Relaxed structures from a DFT study of these cases:
- bis(ethylcyclopentadienyl)ruthenium adsorbed on a full inhibitor layer of aniline (bound by aniline + OH* → C6H6N* + H2O; 4.2 per nm²) on Cu2O(100) with 5.6 bridging OH per nm² (a model of copper's native oxide)
- the reaction Ru(EtCp)2 → C14H17Ru* + H* (by C-H scission; Ru(EtCp)2 = bis(ethylcyclopentadienyl)ruthenium) at a full inhibitor layer of aniline (bound by aniline + OH* → C6H6N* + H2O; 4.2 per nm²) on Cu2O(100) with 5.6 bridging OH per nm² (a model of copper's native oxide)
- the reaction [C6H6N]* + Ru(EtCp)2 → EtCp* + [C6H6N]Ru(EtCp) (Ru(EtCp)2 = bis(ethylcyclopentadienyl)ruthenium) at a full inhibitor layer of aniline (bound by aniline + OH* → C6H6N* + H2O; 4.2 per nm²) on Cu2O(100) with 5.6 bridging OH per nm² (a model of copper's native oxide)
- bis(ethylcyclopentadienyl)ruthenium adsorbed on a full inhibitor layer of aniline (bound by aniline + OH* → C6H6N* + H2O; 4.2 per nm²), less one molecule per cell, on Cu2O(100) with 5.6 bridging OH per nm² (a model of copper's native oxide)
- the reaction Ru(EtCp)2 → C14H17Ru* + H* (by C-H scission, and then H2O leaves to the gas; Ru(EtCp)2 = bis(ethylcyclopentadienyl)ruthenium) at a full inhibitor layer of aniline (bound by aniline + OH* → C6H6N* + H2O; 4.2 per nm²), less one molecule per cell, on Cu2O(100) with 5.6 bridging OH per nm² (a model of copper's native oxide)
- the reaction [C6H6N]* + Ru(EtCp)2 → EtCp* + [C6H6N]Ru(EtCp) (Ru(EtCp)2 = bis(ethylcyclopentadienyl)ruthenium) at a full inhibitor layer of aniline (bound by aniline + OH* → C6H6N* + H2O; 4.2 per nm²), less one molecule per cell, on Cu2O(100) with 5.6 bridging OH per nm² (a model of copper's native oxide)

They can include metastable forms and reference structures, such as a clean host or a free molecule. Learned potentials proposed many of the starting structures, and made any amorphous part.

A slab (C44Cu64H59N5O35Ru), relaxed in r2SCAN+rVV10 with the first 56 atoms held:
208
Lattice="11.9648 0 0 0 11.9648 0 0 0 32.5" pbc="T T F"
H 2.984 0.804 6.008
H 8.967 0.816 6.012
H 5.975 3.802 6.002
H 11.955 3.81 6.005
H 2.991 6.791 6.003
H 8.97 6.787 6
H 5.982 9.79 6.003
H 11.963 9.783 6.015
O 5.976 2.989 6.521
O 11.957 2.994 6.521
O 2.989 5.976 6.522
O 8.971 5.975 6.521
O 5.98 8.975 6.521
O 11.962 8.967 6.53
O 2.984 11.954 6.526
O 8.966 11.963 6.525
Cu 1.565 0.014 7.71
Cu 4.402 0.014 7.711
Cu 7.549 0.019 7.711
Cu 10.384 0.017 7.71
Cu 1.411 3.013 7.706
Cu 4.558 3.011 7.706
Cu 7.394 3.013 7.707
Cu 10.54 3.014 7.707
Cu 1.57 6.001 7.707
Cu 4.406 5.999 7.708
Cu 7.552 5.999 7.706
Cu 10.388 6.001 7.708
Cu 1.416 8.988 7.714
Cu 4.563 8.997 7.707
Cu 7.397 8.995 7.708
Cu 10.542 8.988 7.713
O 5.975 0.001 8.656
O 2.984 2.989 8.651
O 8.967 2.991 8.653
O 5.98 5.982 8.652
O 11.962 5.983 8.652
O 2.992 8.972 8.655
O 8.968 8.971 8.656
O 11.957 11.963 8.655
Cu 2.983 1.487 9.713
Cu 5.978 1.505 9.71
Cu 8.969 1.488 9.714
Cu 11.959 1.503 9.708
Cu 2.985 4.491 9.708
Cu 5.98 4.481 9.716
Cu 8.97 4.493 9.71
Cu 11.96 4.482 9.714
Cu 2.989 7.469 9.715
Cu 5.978 7.486 9.708
Cu 8.969 7.469 9.718
Cu 11.961 7.485 9.71
Cu 2.986 10.476 9.71
Cu 5.977 10.463 9.717
Cu 8.969 10.476 9.71
Cu 11.958 10.46 9.715
O 6.003 2.995 10.787
O 11.943 2.994 10.79
O 2.982 5.975 10.803
O 9.001 5.976 10.803
O 0.026 8.971 10.788
O 6.003 8.973 10.79
O 2.962 11.959 10.782
O 8.957 11.959 10.779
Cu 4.467 0.032 11.828
Cu 7.462 0.042 11.837
Cu 1.469 0.073 11.846
Cu 1.493 2.993 11.83
Cu 4.508 5.992 11.848
Cu 1.54 8.943 11.841
Cu 7.514 8.937 11.849
Cu 10.435 0.062 11.86
Cu 4.513 3.012 11.857
Cu 7.499 3.017 11.852
Cu 10.466 3.014 11.883
Cu 1.505 5.971 11.918
Cu 7.513 6.012 11.892
Cu 10.498 5.958 11.885
Cu 4.524 8.95 11.891
Cu 10.515 8.942 11.888
O 5.961 0.118 12.884
O 11.933 0.168 12.9
O 2.996 2.973 12.887
O 8.973 2.994 12.949
O 5.997 6.069 12.943
O 3.015 8.878 12.942
O 9.006 8.858 12.931
O 0.003 5.977 13.001
Cu 6.122 10.429 13.703
Cu 0.187 10.457 13.653
Cu 8.888 1.363 13.812
Cu 6.158 4.462 13.843
Cu 3.165 10.506 13.809
Cu 9.012 10.479 13.81
Cu 3.129 1.413 13.851
Cu 0.248 1.67 13.93
Cu 6.071 1.659 13.883
Cu 3.087 4.537 13.858
Cu 8.985 4.56 13.936
Cu 3.171 7.267 13.856
Cu 9.16 7.273 13.889
Cu 0.106 7.616 13.882
Cu 6.067 7.675 13.89
Cu 0.231 4.404 13.959
N 0.467 9.108 14.958
O 3.154 11.935 14.99
O 8.857 11.898 14.986
O 6.155 3.074 15.079
N 3.505 5.878 15.098
N 6.351 9.117 15.055
N 0.547 3.018 15.203
H 4.518 5.759 15.171
N 9.426 5.903 15.172
H 1.468 9.166 15.156
H 10.435 5.773 15.276
H 7.334 9.198 15.318
H 1.544 3.071 15.413
H 9.938 2.409 15.538
H 7 3.064 15.548
H 3.922 11.907 15.579
H 9.584 11.912 15.625
H 6.885 6.508 15.828
H 1.091 6.747 15.909
H 4.057 8.077 15.905
H 10.086 8.279 15.923
C 5.542 9.596 16.122
C 11.714 9.661 16.057
C 11.805 2.971 16.431
C 2.993 5.886 16.421
C 4.335 8.974 16.445
C 10.472 9.152 16.437
H 1.223 11.189 16.428
C 10.451 2.627 16.474
C 8.887 6.07 16.473
H 6.859 11.233 16.598
C 1.73 6.402 16.719
C 7.554 6.433 16.682
C 0.266 10.776 16.736
C 5.923 10.736 16.847
H 4.781 5.024 17.253
H 10.748 5.615 17.441
C 3.514 9.477 17.447
C 3.806 5.451 17.474
C 9.752 9.743 17.471
C 0.496 3.247 17.634
H 1.541 3.542 17.612
C 9.726 5.954 17.585
H 8.73 2.245 17.694
C 9.776 2.541 17.681
H 2.588 8.965 17.682
H 8.796 9.318 17.763
C 5.097 11.237 17.846
C 11.505 11.365 17.759
H 5.811 2.45 17.959
C 1.319 6.54 18.039
C 7.101 6.761 17.954
H 6.071 7.074 18.086
C 3.885 10.617 18.146
C 10.261 10.855 18.131
H 0.352 6.986 18.247
H 11.901 0.279 18.257
H 5.408 0.149 18.403
H 3.443 1.473 18.679
C 11.778 3.17 18.841
C 3.391 5.593 18.791
C 10.434 2.816 18.876
C 9.269 6.274 18.854
H 3.24 11.017 18.921
H 9.704 11.321 18.932
C 5.806 2.806 18.981
C 7.96 6.703 19.047
C 2.149 6.148 19.084
H 7.78 3.851 19.174
H 2.716 2.916 19.339
H 7.493 11.288 19.309
C 3.375 2.077 19.589
C 6.845 3.548 19.619
H 4.054 5.272 19.587
H 9.948 6.19 19.696
H 9.895 2.773 19.815
H 0.341 3.399 19.761
C 4.72 2.648 19.903
H 7.606 6.972 20.035
H 1.834 6.277 20.112
C 7.371 11.695 20.301
H 1.756 0.903 20.419
H 9.304 0.799 20.673
C 2.742 1.269 20.713
Ru 6.509 1.693 20.738
C 6.41 3.858 20.942
H 5.334 10.971 20.875
H 3.369 0.414 20.973
C 8.325 0.509 21.023
C 5.104 3.304 21.119
C 6.222 11.53 21.133
H 2.616 1.871 21.616
H 6.97 4.416 21.678
H 4.498 3.383 22.009
C 7.761 0.825 22.296
C 6.454 0.243 22.373
H 8.24 1.409 23.067
H 4.501 0.226 23.19
C 5.533 0.249 23.552
H 5.63 2.373 23.948
H 5.678 11.281 24.112
C 5.729 1.432 24.491
H 6.719 1.415 24.949
H 4.994 1.417 25.296

A slab (C44Cu64H59N5O35Ru), relaxed in r2SCAN+rVV10 with the first 56 atoms held:
208
Lattice="11.9648 0 0 0 11.9648 0 0 0 32.5" pbc="T T F"
H 2.984 0.804 6.008
H 8.967 0.816 6.012
H 5.975 3.802 6.002
H 11.955 3.81 6.005
H 2.991 6.791 6.003
H 8.97 6.787 6
H 5.982 9.79 6.003
H 11.963 9.783 6.015
O 5.976 2.989 6.521
O 11.957 2.994 6.521
O 2.989 5.976 6.522
O 8.971 5.975 6.521
O 5.98 8.975 6.521
O 11.962 8.967 6.53
O 2.984 11.954 6.526
O 8.966 11.963 6.525
Cu 1.565 0.014 7.71
Cu 4.402 0.014 7.711
Cu 7.549 0.019 7.711
Cu 10.384 0.017 7.71
Cu 1.411 3.013 7.706
Cu 4.558 3.011 7.706
Cu 7.394 3.013 7.707
Cu 10.54 3.014 7.707
Cu 1.57 6.001 7.707
Cu 4.406 5.999 7.708
Cu 7.552 5.999 7.706
Cu 10.388 6.001 7.708
Cu 1.416 8.988 7.714
Cu 4.563 8.997 7.707
Cu 7.397 8.995 7.708
Cu 10.542 8.988 7.713
O 5.975 0.001 8.656
O 2.984 2.989 8.651
O 8.967 2.991 8.653
O 5.98 5.982 8.652
O 11.962 5.983 8.652
O 2.992 8.972 8.655
O 8.968 8.971 8.656
O 11.957 11.963 8.655
Cu 2.983 1.487 9.713
Cu 5.978 1.505 9.71
Cu 8.969 1.488 9.714
Cu 11.959 1.503 9.708
Cu 2.985 4.491 9.708
Cu 5.98 4.481 9.716
Cu 8.97 4.493 9.71
Cu 11.96 4.482 9.714
Cu 2.989 7.469 9.715
Cu 5.978 7.486 9.708
Cu 8.969 7.469 9.718
Cu 11.961 7.485 9.71
Cu 2.986 10.476 9.71
Cu 5.977 10.463 9.717
Cu 8.969 10.476 9.71
Cu 11.958 10.46 9.715
O 6.009 2.994 10.785
O 11.946 2.994 10.791
O 2.956 5.975 10.802
O 9.02 5.977 10.803
O 0.017 8.971 10.789
O 6.003 8.972 10.79
O 2.955 11.959 10.782
O 8.97 11.958 10.78
Cu 4.464 0.023 11.824
Cu 7.471 0.035 11.835
Cu 1.494 2.987 11.834
Cu 4.516 3.003 11.849
Cu 7.51 3.012 11.846
Cu 4.491 5.981 11.83
Cu 1.528 8.94 11.845
Cu 7.518 8.935 11.845
Cu 1.467 0.077 11.853
Cu 10.442 0.07 11.869
Cu 10.47 3.012 11.885
Cu 10.505 5.947 11.903
Cu 1.489 5.962 11.935
Cu 7.522 6.004 11.879
Cu 4.516 8.946 11.882
Cu 10.511 8.94 11.895
O 5.963 0.103 12.873
O 11.936 0.184 12.915
O 3.003 2.955 12.883
O 5.992 6.05 12.907
O 3.008 8.869 12.936
O 9.002 8.856 12.938
O 8.978 2.994 12.952
O 11.962 5.961 13.034
Cu 6.117 10.416 13.692
Cu 0.177 10.467 13.66
Cu 8.89 1.367 13.819
Cu 6.153 4.454 13.821
Cu 3.164 7.247 13.835
Cu 3.158 10.494 13.809
Cu 9.011 10.481 13.813
Cu 3.133 1.396 13.851
Cu 6.077 1.645 13.869
Cu 3.083 4.522 13.85
Cu 8.966 4.562 13.938
Cu 9.148 7.265 13.891
Cu 0.082 7.62 13.886
Cu 6.059 7.647 13.86
Cu 0.283 1.673 13.957
Cu 0.268 4.39 13.991
N 0.439 9.114 14.965
N 6.343 9.086 15.025
O 3.153 11.92 14.994
O 8.853 11.901 14.988
O 6.164 3.067 15.054
N 3.494 5.863 15.09
N 0.598 3.011 15.242
H 4.506 5.75 15.178
N 9.402 5.899 15.182
H 1.438 9.167 15.172
H 10.41 5.761 15.287
H 7.327 9.159 15.286
H 9.985 2.45 15.543
H 1.595 3.06 15.453
H 7.013 3.067 15.516
H 3.921 11.887 15.581
H 9.576 11.913 15.633
H 6.868 6.539 15.841
H 1.049 6.691 15.839
H 4.007 8.097 15.831
H 10.054 8.279 15.912
C 5.542 9.556 16.102
C 11.677 9.665 16.059
C 2.965 5.9 16.405
C 4.313 8.966 16.4
C 10.433 9.155 16.43
C 10.488 2.651 16.488
C 11.85 2.965 16.467
C 8.864 6.07 16.483
H 1.182 11.192 16.451
H 6.911 11.132 16.634
C 1.685 6.393 16.67
C 7.537 6.452 16.694
C 0.221 10.779 16.747
C 5.959 10.657 16.863
H 4.759 5.108 17.292
C 3.505 9.463 17.416
C 3.773 5.522 17.482
H 10.717 5.582 17.451
C 9.7 9.745 17.454
C 9.702 5.938 17.595
H 2.562 8.974 17.632
H 6.192 2.235 17.657
H 8.739 2.309 17.681
C 9.791 2.576 17.683
C 0.532 3.217 17.682
H 1.585 3.485 17.684
H 8.741 9.319 17.734
C 11.448 11.368 17.762
C 5.147 11.152 17.875
C 1.254 6.574 17.977
C 7.09 6.786 17.967
H 6.065 7.115 18.099
C 10.198 10.86 18.117
H 0.277 7.008 18.157
C 3.913 10.567 18.154
H 11.838 0.281 18.265
H 5.487 0.032 18.46
C 5.912 2.627 18.625
C 3.338 5.707 18.788
H 3.898 1.71 18.937
C 10.436 2.833 18.889
C 11.79 3.155 18.877
C 9.25 6.264 18.865
H 3.284 10.965 18.943
H 9.629 11.331 18.908
C 2.081 6.243 19.046
C 7.949 6.714 19.059
H 7.63 3.953 19.18
C 4.686 2.353 19.302
C 6.668 3.531 19.429
H 7.468 11.128 19.535
H 4.002 5.438 19.6
H 9.929 6.167 19.706
H 9.879 2.805 19.818
H 0.341 3.373 19.806
H 7.601 6.989 20.048
H 1.752 6.411 20.065
C 7.296 11.675 20.449
C 4.672 3.076 20.537
H 2.194 1.723 20.579
Ru 6.348 1.686 20.561
C 5.903 3.811 20.603
H 9.175 0.891 20.704
C 8.196 0.624 21.072
H 5.259 10.977 21.05
H 2.917 4.013 21.262
C 6.122 11.593 21.256
H 6.196 4.47 21.408
C 2.671 1.897 21.546
C 3.543 3.147 21.516
H 3.27 1.016 21.787
H 8.713 3.632 21.899
H 10.048 2.528 22.242
C 7.587 1.119 22.27
H 1.876 1.993 22.288
C 6.302 0.493 22.377
H 3.95 3.345 22.512
C 9.189 3.039 22.682
H 5.597 0.65 23.181
C 8.197 2.045 23.275
H 9.569 3.716 23.449
H 7.393 2.583 23.787
H 8.701 1.447 24.045

A slab (C30Cu64H41N5O35), relaxed in r2SCAN+rVV10 with the first 56 atoms held:
175
Lattice="11.9648 0 0 0 11.9648 0 0 0 27.5" pbc="T T F"
H 2.984 0.804 6.008
H 8.967 0.816 6.012
H 5.975 3.802 6.002
H 11.955 3.81 6.005
H 2.991 6.791 6.003
H 8.97 6.787 6
H 5.982 9.79 6.003
H 11.963 9.783 6.015
O 5.976 2.989 6.521
O 11.957 2.994 6.521
O 2.989 5.976 6.522
O 8.971 5.975 6.521
O 5.98 8.975 6.521
O 11.962 8.967 6.53
O 2.984 11.954 6.526
O 8.966 11.963 6.525
Cu 1.565 0.014 7.71
Cu 4.402 0.014 7.711
Cu 7.549 0.019 7.711
Cu 10.384 0.017 7.71
Cu 1.411 3.013 7.706
Cu 4.558 3.011 7.706
Cu 7.394 3.013 7.707
Cu 10.54 3.014 7.707
Cu 1.57 6.001 7.706
Cu 4.406 5.999 7.708
Cu 7.552 5.999 7.706
Cu 10.388 6.001 7.708
Cu 1.416 8.988 7.714
Cu 4.563 8.997 7.706
Cu 7.397 8.995 7.708
Cu 10.542 8.988 7.713
O 5.975 0.001 8.656
O 2.984 2.989 8.651
O 8.967 2.991 8.653
O 5.98 5.982 8.652
O 11.962 5.983 8.652
O 2.992 8.972 8.655
O 8.968 8.971 8.656
O 11.957 11.963 8.655
Cu 2.983 1.487 9.713
Cu 5.978 1.505 9.71
Cu 8.969 1.488 9.714
Cu 11.959 1.503 9.708
Cu 2.985 4.491 9.708
Cu 5.98 4.481 9.716
Cu 8.97 4.493 9.71
Cu 11.96 4.482 9.714
Cu 2.989 7.469 9.715
Cu 5.978 7.486 9.708
Cu 8.969 7.469 9.718
Cu 11.961 7.485 9.71
Cu 2.986 10.476 9.71
Cu 5.977 10.463 9.717
Cu 8.969 10.476 9.71
Cu 11.958 10.46 9.715
O 5.994 2.994 10.784
O 11.951 2.994 10.792
O 2.981 5.975 10.804
O 9.007 5.976 10.803
O 0.028 8.971 10.79
O 5.999 8.972 10.79
O 2.951 11.96 10.781
O 8.976 11.959 10.777
Cu 4.46 0.004 11.821
Cu 7.475 0.016 11.827
Cu 1.496 2.992 11.841
Cu 7.493 3.002 11.844
Cu 4.506 6.001 11.85
Cu 1.536 8.944 11.849
Cu 7.513 8.934 11.845
Cu 1.468 0.06 11.858
Cu 10.449 0.054 11.866
Cu 4.501 3.001 11.85
Cu 10.463 3.002 11.873
Cu 1.509 5.968 11.926
Cu 7.518 6.01 11.894
Cu 10.504 5.95 11.89
Cu 10.519 8.934 11.89
Cu 4.522 8.951 11.893
O 5.964 0.055 12.861
O 11.939 0.146 12.921
O 2.998 2.97 12.902
O 8.966 2.972 12.933
O 5.997 6.082 12.94
O 9.005 8.846 12.925
O 3.012 8.884 12.947
O 0.008 5.973 13.01
Cu 0.181 10.437 13.684
Cu 6.136 10.392 13.72
Cu 8.894 1.344 13.801
Cu 6.062 1.606 13.84
Cu 6.146 4.456 13.81
Cu 3.141 10.509 13.819
Cu 9.042 10.459 13.816
Cu 3.137 1.405 13.863
Cu 0.268 1.664 13.925
Cu 3.119 4.546 13.856
Cu 8.964 4.55 13.904
Cu 3.154 7.282 13.875
Cu 9.138 7.258 13.877
Cu 0.134 7.604 13.901
Cu 6.069 7.677 13.904
Cu 0.254 4.405 13.972
O 6.233 3.033 15.004
N 0.458 9.093 14.996
O 3.143 11.929 15.011
O 8.885 11.883 14.979
N 3.524 5.894 15.104
N 9.412 5.885 15.149
N 6.371 9.099 15.089
N 0.561 3.012 15.204
H 4.542 5.818 15.166
H 10.421 5.758 15.248
H 1.451 9.18 15.217
H 7.361 9.17 15.33
H 9.903 2.598 15.442
H 1.554 3.049 15.434
H 5.481 3.06 15.608
H 3.911 11.879 15.596
H 9.612 11.923 15.617
H 6.873 6.463 15.808
H 10.116 8.134 15.908
H 1.143 6.78 15.981
H 4.026 8.159 15.967
C 11.656 9.603 16.085
C 5.596 9.601 16.169
C 10.414 2.679 16.4
C 11.791 2.918 16.414
C 3.013 5.822 16.426
C 10.436 9.027 16.434
C 8.866 5.995 16.451
C 4.363 9.037 16.506
H 1.076 11.199 16.515
H 6.997 11.168 16.629
C 7.528 6.331 16.666
C 1.763 6.345 16.761
C 0.129 10.738 16.785
C 6.045 10.716 16.894
H 4.783 4.871 17.197
C 3.804 5.274 17.443
H 10.728 5.524 17.411
C 9.65 9.574 17.443
H 8.629 2.374 17.528
C 3.586 9.579 17.524
C 9.698 2.552 17.579
C 0.467 3.048 17.649
C 9.697 5.828 17.563
H 1.531 3.263 17.68
H 8.712 9.095 17.704
H 2.635 9.118 17.768
C 11.305 11.283 17.788
C 5.265 11.249 17.911
C 7.051 6.553 17.951
C 1.341 6.369 18.084
H 6.019 6.853 18.089
C 10.074 10.714 18.115
C 4.026 10.693 18.227
H 11.644 0.21 18.303
H 0.383 6.817 18.324
H 5.626 0.15 18.455
C 10.343 2.666 18.807
C 11.709 2.923 18.83
C 3.375 5.296 18.763
C 9.214 6.035 18.846
H 9.46 11.154 18.891
H 3.417 11.118 19.014
C 2.144 5.852 19.095
C 7.892 6.412 19.051
H 4.017 4.887 19.536
H 9.784 2.575 19.73
H 9.883 5.9 19.689
H 0.262 3.031 19.777
H 1.816 5.884 20.126
H 7.519 6.595 20.052

A slab (C44Cu64H59N5O35Ru), relaxed in r2SCAN+rVV10 with the first 56 atoms held:
208
Lattice="11.9648 0 0 0 11.9648 0 0 0 32.5" pbc="T T F"
H 2.984 0.804 6.008
H 8.967 0.816 6.012
H 5.975 3.802 6.002
H 11.955 3.81 6.005
H 2.991 6.791 6.003
H 8.97 6.787 6
H 5.982 9.79 6.003
H 11.963 9.783 6.015
O 5.976 2.989 6.521
O 11.957 2.994 6.521
O 2.989 5.976 6.522
O 8.971 5.975 6.521
O 5.98 8.975 6.521
O 11.962 8.967 6.53
O 2.984 11.954 6.526
O 8.966 11.963 6.525
Cu 1.565 0.014 7.71
Cu 4.402 0.014 7.711
Cu 7.549 0.019 7.711
Cu 10.384 0.017 7.71
Cu 1.411 3.013 7.706
Cu 4.558 3.011 7.706
Cu 7.394 3.013 7.707
Cu 10.54 3.014 7.707
Cu 1.57 6.001 7.707
Cu 4.406 5.999 7.708
Cu 7.552 5.999 7.706
Cu 10.388 6.001 7.708
Cu 1.416 8.988 7.714
Cu 4.563 8.997 7.707
Cu 7.397 8.995 7.708
Cu 10.542 8.988 7.713
O 5.975 0.001 8.656
O 2.984 2.989 8.651
O 8.967 2.991 8.653
O 5.98 5.982 8.652
O 11.962 5.983 8.652
O 2.992 8.972 8.655
O 8.968 8.971 8.656
O 11.957 11.963 8.655
Cu 2.983 1.487 9.713
Cu 5.978 1.505 9.71
Cu 8.969 1.488 9.714
Cu 11.959 1.503 9.708
Cu 2.985 4.491 9.708
Cu 5.98 4.481 9.716
Cu 8.97 4.493 9.71
Cu 11.96 4.482 9.714
Cu 2.989 7.469 9.715
Cu 5.978 7.486 9.708
Cu 8.969 7.469 9.718
Cu 11.961 7.485 9.71
Cu 2.986 10.476 9.71
Cu 5.977 10.463 9.717
Cu 8.969 10.476 9.71
Cu 11.958 10.46 9.715
O 0.032 2.997 10.797
O 5.994 2.992 10.802
O 2.981 5.977 10.799
O 8.979 5.975 10.801
O 0.015 8.973 10.785
O 6 8.973 10.782
O 3.001 11.958 10.784
O 8.886 11.956 10.777
Cu 1.47 0.094 11.794
Cu 10.398 0.081 11.811
Cu 1.554 3.039 11.848
Cu 7.496 2.989 11.85
Cu 1.529 8.902 11.83
Cu 7.505 8.9 11.83
Cu 4.468 0.055 11.89
Cu 7.43 0.062 11.898
Cu 4.514 3.031 11.878
Cu 10.485 2.976 11.855
Cu 4.486 5.899 11.863
Cu 7.488 5.918 11.889
Cu 10.495 5.947 11.855
Cu 1.509 5.984 11.913
Cu 4.518 8.902 11.863
Cu 10.485 8.935 11.859
O 11.916 0.235 12.818
O 8.979 2.894 12.915
O 5.974 5.862 12.948
O 3.017 8.791 12.911
O 8.982 8.815 12.917
O 5.948 0.145 12.966
O 3.038 3.04 12.954
O 11.963 6.021 12.972
Cu 11.963 10.524 13.604
Cu 2.978 10.441 13.73
Cu 8.928 1.261 13.787
Cu 2.931 1.385 13.795
Cu 6.047 7.53 13.777
Cu 0.016 7.667 13.847
Cu 6.027 10.432 13.759
Cu 9.103 10.43 13.798
Cu 0.274 1.734 13.859
Cu 0.253 4.457 13.931
Cu 9.11 4.485 13.858
Cu 3.093 4.609 13.94
Cu 3.219 7.243 13.911
Cu 9.197 7.239 13.87
Cu 6.398 4.374 13.973
Cu 5.52 0.931 14.596
N 6.426 8.989 14.904
H 7.448 9.044 14.937
N 0.32 9.186 14.905
O 2.609 11.848 14.852
H 1.329 9.299 15.033
O 8.958 11.817 15
N 9.508 5.843 15.103
N 0.566 3.073 15.164
H 10.52 5.748 15.221
N 3.498 5.926 15.24
H 10.085 2.107 15.398
H 1.554 3.134 15.413
H 4.501 5.795 15.379
O 6.892 3.353 15.506
H 3.22 11.886 15.608
H 9.73 11.854 15.583
H 6.946 6.373 15.731
H 6.323 2.58 15.803
H 1.125 7.027 15.85
H 3.96 8.466 15.853
C 11.651 9.61 16.111
H 3.839 3.349 16.221
H 10.308 7.954 16.202
C 5.973 9.101 16.241
C 4.839 1.345 16.297
H 7.049 3.91 16.287
H 0.888 11.388 16.282
C 10.509 2.413 16.353
C 11.777 2.99 16.36
C 8.934 5.889 16.394
C 2.888 5.996 16.518
C 7.583 6.189 16.596
C 4.673 8.765 16.617
C 3.924 2.384 16.704
C 1.652 6.62 16.71
C 10.625 8.868 16.687
C 0.102 10.793 16.74
H 7.854 9.867 16.923
C 4.584 0.259 17.23
C 6.866 9.538 17.224
H 5.116 11.288 17.24
H 10.788 5.448 17.374
H 8.849 1.701 17.468
C 9.815 2.19 17.527
H 4.496 4.973 17.522
C 9.746 5.707 17.516
C 0.325 3.442 17.577
H 1.262 3.981 17.587
C 3.547 5.485 17.642
C 3.126 1.936 17.801
C 7.083 6.359 17.881
C 10.055 9.265 17.893
C 11.473 11.2 17.926
H 6.046 6.647 18.009
C 1.118 6.767 17.985
C 4.304 8.776 17.955
C 3.515 0.602 18.126
H 0.179 7.293 18.105
H 3.296 8.489 18.23
H 2.376 2.501 18.323
H 7.747 3.465 18.341
H 9.29 8.642 18.34
H 11.793 0.162 18.385
Ru 5.186 1.946 18.447
C 10.469 10.435 18.515
C 6.5 9.533 18.56
C 10.366 2.565 18.749
H 2.215 10.984 18.66
C 11.598 3.21 18.76
C 9.241 5.874 18.796
C 2.997 5.608 18.911
C 5.224 9.129 18.939
C 7.037 2.991 18.999
C 7.909 6.218 18.989
C 1.785 6.263 19.096
H 7.803 0.884 19.195
C 2.883 11.695 19.164
H 7.224 9.84 19.307
C 7.085 1.642 19.473
H 5.654 4.669 19.496
H 10.022 10.75 19.452
C 5.935 3.638 19.629
H 9.903 5.738 19.644
H 3.657 11.087 19.635
H 9.83 2.387 19.673
H 0.062 3.553 19.695
H 1.278 1.065 19.783
H 3.525 5.188 19.759
H 7.515 6.368 19.987
H 4.94 9.102 19.984
H 1.366 6.381 20.088
C 2.097 0.492 20.223
C 6.016 1.453 20.405
C 5.305 2.693 20.489
H 5.909 11.308 20.606
H 2.74 1.198 20.753
H 1.664 11.77 20.952
H 4.442 2.876 21.113
C 5.773 0.231 21.228
H 4.734 0.221 21.568
H 7.756 0.147 22.111
C 6.713 0.168 22.434
H 6.526 11.239 23.033
H 6.584 1.041 23.076
